Relaxed structures: I4mm Pb2ZrTiO6(110) [perovskite (100)] on P-3m1 CaMg2Sb2(0001)

3 cells of Pb2ZrTiO6(110) on 5 of CaMg2Sb2(0001), with [001] along [1-100]; the film is strained by −2.8% and −3.5% in the plane and +3.9% along its normal. The learned potential PET-MAD placed the film on the substrate, for up to three pairs of terminations. DFT then relaxed up to 6 Å on each side of the interface, with the rest of the substrate held and the rest of the film rigid, and the same atoms of each slab alone.

The interface (15 Ca, 30 Mg, 90 O, 30 Pb, 30 Sb, 15 Ti and 15 Zr atoms), relaxed in r2SCAN+rVV10:
225
Lattice="0 8.0572 0 -11.6295 -4.0286 0 0 0 56" pbc="T T F"
Mg -9.306 -2.681 7.455
Mg -6.981 1.347 7.455
Mg -2.329 1.347 7.455
Mg -4.655 5.376 7.455
Mg -0.003 5.376 7.455
Sb -6.979 -1.34 8.05
Sb -9.305 2.689 8.05
Sb -4.653 2.689 8.05
Sb -0.001 2.689 8.05
Sb -2.327 6.717 8.05
Ca -11.626 -4.027 10.006
Ca -9.3 0.002 10.006
Ca -4.648 0.002 10.006
Ca -6.974 4.031 10.006
Ca -2.322 4.031 10.006
Sb -9.304 -2.686 11.833
Sb -6.978 1.343 11.833
Sb -2.326 1.343 11.833
Sb -4.652 5.371 11.833
Sb 0 5.371 11.833
Mg -6.978 -1.343 12.76
Mg -9.304 2.686 12.76
Mg -4.652 2.686 12.76
Mg 0 2.686 12.76
Mg -2.326 6.714 12.76
Mg -9.304 -2.686 14.738
Mg -6.978 1.343 14.738
Mg -2.326 1.343 14.738
Mg -4.652 5.371 14.738
Mg 0 5.371 14.738
Sb -6.978 -1.343 15.665
Sb -9.304 2.686 15.665
Sb -4.652 2.686 15.665
Sb 0 2.686 15.665
Sb -2.326 6.714 15.665
Ca -9.304 0 17.518
Ca -4.652 0 17.518
Ca 0 0 17.518
Ca -6.978 4.029 17.518
Ca -2.326 4.029 17.518
Sb -9.304 -2.686 19.371
Sb -6.978 1.343 19.371
Sb -2.326 1.343 19.371
Sb -4.652 5.371 19.371
Sb 0 5.371 19.371
Mg -6.978 -1.343 20.298
Mg -9.304 2.686 20.298
Mg -4.652 2.686 20.298
Mg 0 2.686 20.298
Mg -2.326 6.714 20.298
Mg -9.304 -2.686 22.276
Mg -6.978 1.343 22.276
Mg -2.326 1.343 22.276
Mg -4.652 5.371 22.276
Mg 0 5.371 22.276
Sb -6.972 -1.351 23.201
Sb -9.298 2.688 23.175
Sb -4.653 2.686 23.199
Sb -0.017 2.693 23.169
Sb -2.338 6.703 23.179
Ca -9.311 -0.026 24.989
Ca -0.054 -0.012 24.966
Ca -4.622 -0.067 25.082
Ca -6.983 4.026 25.101
Ca -2.339 4.068 25.128
Sb -9.544 -2.689 26.78
Sb -11.443 1.366 26.763
Sb -6.932 1.373 26.77
Sb -2.385 1.361 26.776
Sb -4.644 5.329 27.068
Mg -7.165 -1.319 27.608
Mg -4.663 2.732 28.337
Mg -8.901 2.972 28.351
Mg -0.515 3.082 28.397
Mg -0.765 7.549 28.427
O -0.719 1.337 29.546
O -6.882 -1.154 29.604
O -4.589 0.882 29.551
O -10.769 3.087 29.6
O -10.346 -0.801 29.694
O -8.684 1.432 29.711
O -3.069 3.041 29.705
O -8.382 4.472 29.685
O -0.843 4.661 29.717
Zr -2.832 5.218 29.745
O -2.344 7.199 29.658
Zr -6.651 0.968 29.844
Ti -2.781 1.104 29.834
O -6.148 3.083 29.785
Zr -10.295 -2.811 29.901
Ti -10.551 1.111 29.914
Ti -6.569 5.008 30.053
O -4.732 5.255 30.471
O -2.743 1.037 31.749
O -10.659 1.098 31.785
O -10.279 -3.012 31.9
O -6.55 0.93 31.855
Pb -4.582 3.213 31.869
Pb -0.866 3.365 31.899
O -6.916 5.064 31.871
O -2.506 5.074 31.871
Pb -8.586 3.218 32.045
Pb -0.798 7.293 32.033
Pb -8.483 -0.776 32.144
Pb -4.61 -0.843 32.068
O -4.594 5.306 33.705
O -8.473 1.201 33.779
O -0.705 1.226 33.799
O -10.184 -1.02 33.902
O -6.892 -0.918 33.894
O -6.367 2.99 33.889
O -10.761 3.132 33.889
O -2.993 3.159 33.919
O -2.472 7.044 33.86
Ti -10.459 -2.866 34.03
O -4.725 0.709 33.962
Zr -10.491 1.159 34.022
Ti -6.566 1.16 34.029
Zr -2.712 1.189 34.003
O -8.611 4.695 34.02
O -0.848 4.717 33.974
Zr -6.598 5.143 34.021
Ti -2.699 5.171 34.003
O -10.534 -3.009 35.94
O -6.658 1.02 35.94
O -2.781 5.049 35.94
O -10.493 0.969 36.032
O -2.74 0.969 36.032
O -6.617 4.997 36.032
Pb -8.472 -0.688 36.169
Pb -4.555 -0.683 36.195
Pb -8.432 3.346 36.195
Pb -4.596 3.341 36.169
Pb -0.679 3.346 36.195
Pb -0.719 7.37 36.169
O -6.653 -1.021 38.026
O -10.575 -0.897 38.022
O -2.822 -0.897 38.022
O -8.613 0.909 38.027
O -0.86 0.909 38.027
O -4.601 0.974 37.978
O -10.529 3.008 38.026
O -2.776 3.008 38.026
O -6.698 3.131 38.022
O -4.737 4.938 38.027
O -8.478 5.003 37.978
O -0.725 5.003 37.978
Zr -10.462 -2.861 38.185
Ti -10.457 1.163 38.205
Zr -6.586 1.168 38.185
Ti -2.704 1.163 38.205
Ti -6.58 5.192 38.205
Zr -2.709 5.197 38.185
O -10.534 1.02 40.115
O -2.781 1.02 40.115
O -6.658 5.049 40.115
O -10.493 -3.06 40.207
O -6.617 0.969 40.207
O -2.74 4.997 40.207
Pb -4.596 -0.688 40.344
Pb -8.472 3.341 40.344
Pb -0.719 3.341 40.344
Pb -8.432 -0.683 40.37
Pb -4.555 3.346 40.37
Pb -0.679 7.374 40.37
O -10.529 -1.021 42.201
O -6.698 -0.897 42.197
O -4.737 0.909 42.202
O -8.478 0.974 42.153
O -0.725 0.974 42.153
O -6.653 3.008 42.201
O -10.575 3.131 42.197
O -2.822 3.131 42.197
O -8.613 4.938 42.202
O -0.86 4.938 42.202
O -4.601 5.003 42.153
O -2.776 7.036 42.201
Ti -10.457 -2.865 42.379
Zr -10.462 1.168 42.359
Ti -6.58 1.163 42.379
Zr -2.709 1.168 42.359
Zr -6.586 5.197 42.359
Ti -2.704 5.192 42.379
O -10.58 -2.996 44.321
O -6.704 1.033 44.321
O -2.827 5.061 44.321
Pb -4.525 -0.774 44.416
Pb -8.506 -0.701 44.359
O -10.434 0.911 44.428
O -2.681 0.911 44.428
Pb -8.402 3.254 44.416
Pb -4.629 3.328 44.359
Pb -0.649 3.254 44.416
O -6.558 4.94 44.428
Pb -0.753 7.356 44.359
O -6.121 -1.026 46.411
O -8.584 0.472 46.428
O -0.831 0.472 46.428
O -9.998 3.003 46.411
O -2.244 3.003 46.411
O -4.707 4.501 46.428
Zr -10.462 -2.879 46.479
O -8.45 -2.618 46.508
O -10.968 -0.927 46.47
O -3.215 -0.927 46.47
Zr -6.586 1.149 46.479
Ti -10.422 1.203 46.522
Ti -2.67 1.203 46.522
O -4.574 1.411 46.508
O -7.091 3.101 46.47
Ti -6.546 5.231 46.522
Zr -2.709 5.178 46.479
O -0.697 5.44 46.508
Pb -4.565 -0.545 48.417
O -10.37 0.942 48.37
O -2.617 0.943 48.37
Pb -8.441 3.483 48.417
Pb -0.688 3.483 48.417
O -6.493 4.971 48.37
O -10.577 -3.197 48.481
O -6.7 0.832 48.481
O -2.824 4.86 48.481
Pb -8.528 -0.52 48.557
Pb -4.652 3.509 48.557
Pb -0.776 7.537 48.557

The strained slab of I4mm Pb2ZrTiO6(110) [perovskite (100)] alone (90 O, 30 Pb, 15 Ti and 15 Zr atoms), relaxed in r2SCAN+rVV10:
150
Lattice="0 8.0572 0 -11.6295 -4.0286 0 0 0 33.6" pbc="T T F"
O -4.576 1.146 7.221
O -8.457 -2.783 7.432
O -10.462 3.006 7.438
O -4.771 5.127 7.388
O -0.73 4.997 7.451
O -2.75 -0.818 7.641
O -8.607 0.956 7.586
O -0.892 1.182 7.632
O -6.668 3.195 7.618
Zr -10.468 -3.038 7.711
Zr -6.537 1.159 7.718
Zr -2.766 5.21 7.74
O -10.504 -0.9 7.846
Ti -2.816 1.059 7.817
Ti -10.509 1.196 7.79
Ti -6.593 5.068 7.803
O -6.552 -0.96 7.872
O -2.759 3.069 7.858
Pb -8.535 -0.889 9.274
Pb -0.806 3.129 9.289
O -10.574 1.237 9.626
O -10.358 -3.141 9.693
O -2.993 1.017 9.667
O -6.402 1.164 9.711
O -6.665 5.002 9.659
O -2.723 5.18 9.729
Pb -4.737 -0.86 9.83
Pb -4.621 3.207 9.817
Pb -8.505 3.119 9.86
Pb -0.765 7.238 9.936
O -0.723 1.25 11.543
O -8.473 1.381 11.647
O -6.931 -0.873 11.718
O -3.123 3.142 11.744
O -4.617 5.38 11.672
Ti -10.46 -2.871 11.793
O -10.176 -1.062 11.772
O -4.729 0.62 11.829
Zr -10.496 1.068 11.767
Ti -6.591 1.145 11.806
Zr -2.732 1.172 11.797
O -6.268 3.003 11.768
O -10.869 3.078 11.78
O -8.623 4.603 11.788
O -0.879 4.686 11.793
Zr -6.634 5.217 11.795
Ti -2.692 5.173 11.797
O -2.398 7.038 11.768
O -10.548 -3.024 13.734
O -6.671 1.005 13.734
O -2.795 5.034 13.734
O -10.507 0.954 13.826
O -2.754 0.954 13.826
O -6.63 4.982 13.826
Pb -8.486 -0.703 13.963
Pb -4.569 -0.698 13.989
Pb -8.445 3.331 13.989
Pb -4.609 3.326 13.963
Pb -0.692 3.331 13.989
Pb -0.733 7.355 13.963
O -6.666 -1.036 15.82
O -10.588 -0.912 15.816
O -2.835 -0.912 15.816
O -8.627 0.894 15.821
O -0.874 0.894 15.821
O -4.615 0.959 15.773
O -10.543 2.993 15.82
O -2.79 2.993 15.82
O -6.712 3.116 15.816
O -4.75 4.923 15.821
O -8.491 4.988 15.773
O -0.738 4.988 15.773
Zr -10.476 -2.876 15.979
Ti -10.471 1.148 15.999
Ti -2.718 1.148 15.999
Zr -6.599 1.153 15.979
Ti -6.594 5.177 15.999
Zr -2.723 5.181 15.979
O -10.548 1.005 17.909
O -2.795 1.005 17.909
O -6.671 5.034 17.909
O -10.507 -3.075 18.001
O -6.63 0.954 18.001
O -2.754 4.982 18.001
Pb -4.609 -0.703 18.138
Pb -8.486 3.326 18.138
Pb -0.733 3.326 18.138
Pb -8.445 -0.698 18.164
Pb -4.569 3.331 18.164
Pb -0.692 7.359 18.164
O -8.491 0.959 19.948
O -0.738 0.959 19.948
O -4.615 4.988 19.948
O -10.543 -1.036 19.995
O -6.712 -0.912 19.991
O -4.75 0.894 19.996
O -6.666 2.993 19.995
O -10.588 3.116 19.991
O -2.835 3.116 19.991
O -8.627 4.923 19.996
O -0.874 4.923 19.996
O -2.79 7.021 19.995
Ti -10.471 -2.88 20.174
Ti -6.594 1.148 20.174
Zr -10.476 1.153 20.154
Zr -2.723 1.153 20.154
Zr -6.599 5.181 20.154
Ti -2.718 5.177 20.174
O -10.594 -3.011 22.116
O -6.718 1.018 22.116
O -2.841 5.046 22.116
Pb -4.539 -0.79 22.21
Pb -8.519 -0.716 22.153
O -10.448 0.896 22.223
O -2.695 0.896 22.223
Pb -8.415 3.239 22.21
Pb -0.662 3.239 22.21
Pb -4.643 3.313 22.153
O -6.571 4.925 22.223
Pb -0.766 7.341 22.153
O -6.135 -1.041 24.206
O -8.597 0.457 24.222
O -0.844 0.457 24.222
O -10.011 2.988 24.206
O -2.258 2.988 24.206
O -4.721 4.486 24.222
Zr -10.476 -2.894 24.274
O -8.464 -2.633 24.303
O -10.981 -0.942 24.264
O -3.228 -0.942 24.264
Zr -6.599 1.135 24.274
Ti -10.436 1.188 24.316
Ti -2.683 1.188 24.316
O -4.587 1.396 24.303
O -7.105 3.086 24.264
Ti -6.56 5.216 24.316
Zr -2.723 5.163 24.274
O -0.711 5.425 24.303
Pb -4.578 -0.56 26.211
O -10.383 0.927 26.164
O -2.63 0.928 26.164
Pb -8.455 3.469 26.211
Pb -0.702 3.469 26.211
O -6.507 4.956 26.164
O -10.59 -3.212 26.275
O -6.714 0.817 26.275
O -2.837 4.845 26.275
Pb -8.542 -0.535 26.352
Pb -4.666 3.494 26.352
Pb -0.789 7.522 26.352

The interface (15 Ca, 30 Mg, 90 O, 30 Pb, 30 Sb, 15 Ti and 15 Zr atoms), relaxed in r2SCAN+rVV10:
225
Lattice="0 8.0572 0 -11.6295 -4.0286 0 0 0 56" pbc="T T F"
Mg -9.306 -2.681 7.309
Mg -6.981 1.347 7.309
Mg -2.329 1.347 7.309
Mg -4.655 5.376 7.309
Mg -0.003 5.376 7.309
Sb -6.979 -1.34 7.903
Sb -9.305 2.689 7.903
Sb -4.653 2.689 7.903
Sb -0.001 2.689 7.903
Sb -2.327 6.717 7.903
Ca -11.626 -4.027 9.86
Ca -9.3 0.002 9.86
Ca -4.648 0.002 9.86
Ca -6.974 4.031 9.86
Ca -2.322 4.031 9.86
Sb -9.304 -2.686 11.686
Sb -6.978 1.343 11.686
Sb -2.326 1.343 11.686
Sb -4.652 5.371 11.686
Sb 0 5.371 11.686
Mg -6.978 -1.343 12.613
Mg -9.304 2.686 12.613
Mg -4.652 2.686 12.613
Mg 0 2.686 12.613
Mg -2.326 6.714 12.613
Mg -9.304 -2.686 14.592
Mg -6.978 1.343 14.592
Mg -2.326 1.343 14.592
Mg -4.652 5.371 14.592
Mg 0 5.371 14.592
Sb -6.978 -1.343 15.519
Sb -9.304 2.686 15.519
Sb -4.652 2.686 15.519
Sb 0 2.686 15.519
Sb -2.326 6.714 15.519
Ca -9.304 0 17.372
Ca -4.652 0 17.372
Ca 0 0 17.372
Ca -6.978 4.029 17.372
Ca -2.326 4.029 17.372
Sb -9.304 -2.686 19.224
Sb -6.978 1.343 19.224
Sb -2.326 1.343 19.224
Sb -4.652 5.371 19.224
Sb 0 5.371 19.224
Mg -6.978 -1.343 20.151
Mg -9.304 2.686 20.151
Mg -4.652 2.686 20.151
Mg 0 2.686 20.151
Mg -2.326 6.714 20.151
Mg -9.304 -2.686 22.13
Mg -6.978 1.343 22.13
Mg -2.326 1.343 22.13
Mg -4.652 5.371 22.13
Mg 0 5.371 22.13
Sb -6.974 -1.347 23.025
Sb -9.292 2.696 23.032
Sb -0.009 2.688 23.021
Sb -2.333 6.713 23.025
Sb -4.653 2.694 23.054
Ca -9.292 -0.016 24.815
Ca -0.032 8.032 24.835
Ca -4.654 -0.061 24.92
Ca -2.275 4.084 24.92
Ca -6.924 4.118 24.987
Sb -9.499 -2.735 26.606
Sb -6.949 1.301 26.634
Sb -2.408 1.391 26.578
Sb -11.394 1.369 26.688
Sb -4.489 5.472 26.83
Mg -4.726 2.829 27.812
Mg -0.398 2.874 27.828
Mg -1.784 6.948 27.807
Mg -8.966 2.853 27.906
Mg -8.167 -0.876 28.024
O -0.661 2.603 29.748
O -8.788 -1.003 29.84
O -8.556 2.6 29.813
O -5.061 2.919 29.762
O -1.413 7.03 29.757
Pb -10.458 -2.948 30.018
Pb -2.606 1.139 29.983
Pb -6.695 1.151 29.988
Pb -6.388 5.065 29.958
Pb -2.896 5.134 30.025
O -4.668 -1.372 30.103
Pb -10.471 0.97 30.121
O -10.543 3.079 31.658
O -2.742 3.128 31.7
O -8.374 4.797 31.783
O -0.581 4.796 31.833
O -10.642 -1.58 31.936
Ti -4.728 -1.044 31.949
O -1.249 0.917 31.918
O -5.177 4.872 31.927
Zr -8.601 -1.083 31.997
O -6.622 -0.909 31.963
O -4.427 0.786 31.955
O -9.02 0.904 31.987
O -6.791 2.449 31.97
Zr -4.743 2.905 32
Ti -0.858 2.944 32.04
Ti -8.637 2.958 31.989
Zr -0.919 6.983 31.961
O -2.891 6.383 32.057
O -0.946 2.829 33.903
O -8.764 2.861 33.894
O -8.668 -1.26 34.041
O -4.793 -1.276 33.982
O -4.746 2.785 34.023
O -0.869 6.825 33.995
Pb -2.789 1.012 34.145
Pb -10.541 1.061 34.111
Pb -6.62 1.052 34.129
Pb -6.59 5.119 34.075
Pb -2.8 5.121 34.136
Pb -10.458 -2.959 34.15
O -10.518 -1.248 35.942
O -6.642 2.781 35.942
O -2.765 6.809 35.942
O -6.777 -1.312 35.99
O -8.693 0.786 35.99
O -0.94 0.786 35.99
O -4.862 0.909 35.986
O -10.653 2.716 35.99
O -2.901 2.716 35.99
O -4.817 4.814 35.99
O -8.739 4.938 35.986
O -0.986 4.938 35.986
Zr -4.75 -1.054 36.148
Zr -8.626 2.975 36.148
Zr -0.873 2.975 36.148
Ti -8.621 -1.059 36.168
Ti -4.744 2.97 36.168
Ti -0.868 6.999 36.168
O -8.698 -1.202 38.078
O -4.822 2.827 38.078
O -0.945 6.855 38.078
O -4.78 -1.253 38.17
O -8.657 2.776 38.17
O -0.904 2.776 38.17
Pb -10.513 -2.91 38.307
Pb -10.472 1.124 38.333
Pb -6.636 1.119 38.307
Pb -2.719 1.124 38.333
Pb -2.76 5.148 38.307
Pb -6.596 5.152 38.333
O -6.642 -1.248 40.117
O -10.518 2.781 40.117
O -2.765 2.781 40.117
O -10.653 -1.312 40.165
O -4.817 0.786 40.164
O -8.739 0.909 40.16
O -0.986 0.909 40.16
O -6.777 2.716 40.165
O -8.693 4.814 40.164
O -0.94 4.814 40.164
O -4.862 4.938 40.16
O -2.901 6.745 40.165
Zr -8.626 -1.054 40.323
Ti -4.744 -1.059 40.343
Ti -8.621 2.97 40.343
Zr -4.75 2.975 40.323
Ti -0.868 2.97 40.343
Zr -0.873 7.003 40.323
O -8.657 -1.253 42.345
O -4.822 -1.202 42.253
O -8.698 2.827 42.253
O -4.78 2.776 42.345
O -0.945 2.827 42.253
O -0.904 6.804 42.345
Pb -10.472 -2.905 42.508
Pb -10.513 1.119 42.482
Pb -6.596 1.124 42.508
Pb -2.76 1.119 42.482
Pb -6.636 5.148 42.482
Pb -2.719 5.152 42.508
O -10.505 -0.934 44.299
O -2.752 -0.934 44.299
O -8.422 0.835 44.335
O -0.669 0.835 44.335
O -6.628 3.095 44.299
O -4.546 4.864 44.335
O -8.93 -3.078 44.41
O -6.772 -1.444 44.357
Ti -8.61 -1.007 44.407
Zr -4.752 -1.043 44.391
O -5.053 0.95 44.41
O -10.649 2.585 44.357
O -2.896 2.585 44.357
Zr -8.628 2.986 44.391
Ti -4.733 3.021 44.407
Zr -0.875 2.986 44.391
O -1.177 4.979 44.41
Ti -0.857 7.05 44.407
O -8.68 -1.077 46.428
O -4.803 2.951 46.428
O -0.927 6.98 46.428
O -4.787 -1.11 46.483
O -8.664 2.919 46.483
O -0.911 2.919 46.483
Pb -10.385 -3.023 46.585
Pb -10.487 0.946 46.649
Pb -2.734 0.947 46.649
Pb -6.509 1.005 46.585
Pb -6.61 4.975 46.649
Pb -2.632 5.034 46.585
Ti -4.721 -1.085 48.343
O -4.682 0.891 48.298
Ti -8.598 2.944 48.343
Ti -0.845 2.944 48.343
O -8.558 4.92 48.298
O -0.805 4.92 48.298
O -8.705 1 48.381
O -0.952 1 48.381
O -4.828 5.029 48.381
Zr -8.581 -1.042 48.45
Zr -4.705 2.987 48.45
Zr -0.828 7.015 48.45
O -10.633 -1.132 48.692
O -6.581 -1.01 48.719
O -6.757 2.896 48.692
O -10.457 3.018 48.719
O -2.704 3.018 48.719
O -2.88 6.925 48.692

The strained slab of I4mm Pb2ZrTiO6(110) [perovskite (100)] alone (90 O, 30 Pb, 15 Ti and 15 Zr atoms), relaxed in r2SCAN+rVV10:
150
Lattice="0 8.0572 0 -11.6295 -4.0286 0 0 0 32" pbc="T T F"
Pb -10.737 -2.811 6.629
O -8.812 -1.563 6.624
Pb -10.87 0.998 6.622
Pb -3.116 0.998 6.622
Pb -6.861 1.217 6.629
O -4.935 2.464 6.624
Pb -6.992 5.028 6.622
Pb -2.985 5.246 6.63
O -1.06 6.494 6.624
O -4.417 -0.951 6.713
O -8.293 3.077 6.712
O -0.541 3.077 6.713
O -6.629 -0.719 8.444
O -9.079 0.944 8.424
O -1.327 0.944 8.425
O -10.505 3.309 8.444
O -2.753 3.31 8.445
O -5.203 4.973 8.425
Zr -8.667 -1.026 8.636
Ti -4.776 -1.019 8.6
Ti -8.652 3.009 8.598
Zr -4.791 3.003 8.636
Ti -0.9 3.009 8.599
Zr -0.914 7.032 8.636
O -10.636 -1.705 8.705
O -4.26 0.811 8.72
O -6.759 2.323 8.705
O -8.137 4.84 8.72
O -0.383 4.839 8.72
O -2.883 6.352 8.706
O -4.822 -1.268 10.612
O -8.698 2.761 10.612
O -0.945 2.761 10.612
O -8.601 -1.211 10.707
Pb -10.563 1.102 10.747
Pb -2.81 1.101 10.747
O -4.724 2.818 10.707
Pb -6.687 5.129 10.748
O -0.848 6.847 10.707
Pb -10.556 -2.922 10.765
Pb -6.68 1.107 10.765
Pb -2.803 5.134 10.765
O -10.509 -1.236 12.614
O -6.633 2.793 12.614
O -2.756 6.821 12.614
O -6.768 -1.301 12.662
O -8.684 0.797 12.661
O -0.931 0.797 12.661
O -4.853 0.921 12.657
O -10.645 2.728 12.662
O -2.892 2.728 12.662
O -4.808 4.826 12.661
O -8.73 4.95 12.657
O -0.977 4.95 12.657
Ti -8.612 -1.047 12.84
Zr -4.741 -1.042 12.82
Zr -8.617 2.986 12.82
Ti -4.736 2.982 12.84
Zr -0.864 2.986 12.82
Ti -0.859 7.01 12.84
O -8.689 -1.19 14.75
O -4.772 -1.241 14.842
O -8.648 2.787 14.842
O -4.813 2.839 14.75
O -0.895 2.787 14.842
O -0.936 6.867 14.75
Pb -10.504 -2.898 14.979
Pb -10.463 1.136 15.005
Pb -6.627 1.131 14.979
Pb -2.71 1.136 15.005
Pb -6.587 5.164 15.005
Pb -2.751 5.159 14.979
O -10.645 -1.301 16.837
O -6.633 -1.236 16.788
O -4.808 0.797 16.836
O -8.73 0.921 16.832
O -0.977 0.921 16.832
O -6.768 2.728 16.837
O -10.509 2.793 16.788
O -2.756 2.793 16.788
O -8.684 4.826 16.836
O -0.931 4.826 16.836
O -4.853 4.95 16.832
O -2.892 6.756 16.837
Zr -8.617 -1.042 16.995
Ti -4.736 -1.047 17.015
Ti -8.612 2.982 17.015
Zr -4.741 2.986 16.995
Ti -0.859 2.982 17.015
Zr -0.864 7.015 16.995
O -4.813 -1.19 18.925
O -8.689 2.839 18.925
O -0.936 2.839 18.925
O -8.648 -1.241 19.017
O -4.772 2.787 19.017
O -0.895 6.816 19.017
Pb -10.463 -2.893 19.18
Pb -10.504 1.131 19.154
Pb -6.587 1.136 19.18
Pb -2.751 1.131 19.154
Pb -6.627 5.159 19.154
Pb -2.71 5.164 19.18
O -6.764 -1.432 21.029
O -10.496 -0.922 20.97
O -2.743 -0.922 20.97
O -8.414 0.847 21.006
O -0.661 0.847 21.006
O -10.64 2.597 21.029
O -2.887 2.597 21.029
O -6.62 3.106 20.97
O -4.537 4.876 21.006
O -8.921 -3.066 21.082
Ti -8.601 -0.995 21.078
Zr -4.743 -1.031 21.063
O -5.045 0.962 21.082
Zr -8.62 2.997 21.063
Ti -4.724 3.033 21.078
Zr -0.867 2.997 21.063
O -1.168 4.991 21.082
Ti -0.848 7.062 21.078
O -8.671 -1.065 23.1
O -4.794 2.963 23.1
O -0.918 6.992 23.1
O -4.779 -1.098 23.154
O -8.655 2.931 23.154
O -0.902 2.931 23.154
Pb -10.377 -3.012 23.257
Pb -10.478 0.958 23.32
Pb -6.5 1.017 23.257
Pb -2.725 0.958 23.32
Pb -6.601 4.987 23.32
Pb -2.624 5.045 23.257
Ti -4.712 -1.073 25.015
O -4.673 0.903 24.97
Ti -8.589 2.956 25.015
Ti -0.836 2.956 25.015
O -8.55 4.932 24.97
O -0.796 4.932 24.97
Zr -8.572 -1.03 25.122
O -8.696 1.012 25.052
O -0.943 1.012 25.052
Zr -4.696 2.999 25.122
O -4.82 5.041 25.052
Zr -0.819 7.027 25.122
O -10.625 -1.12 25.363
O -6.572 -0.999 25.39
O -6.748 2.908 25.363
O -10.448 3.03 25.39
O -2.696 3.03 25.39
O -2.872 6.937 25.363
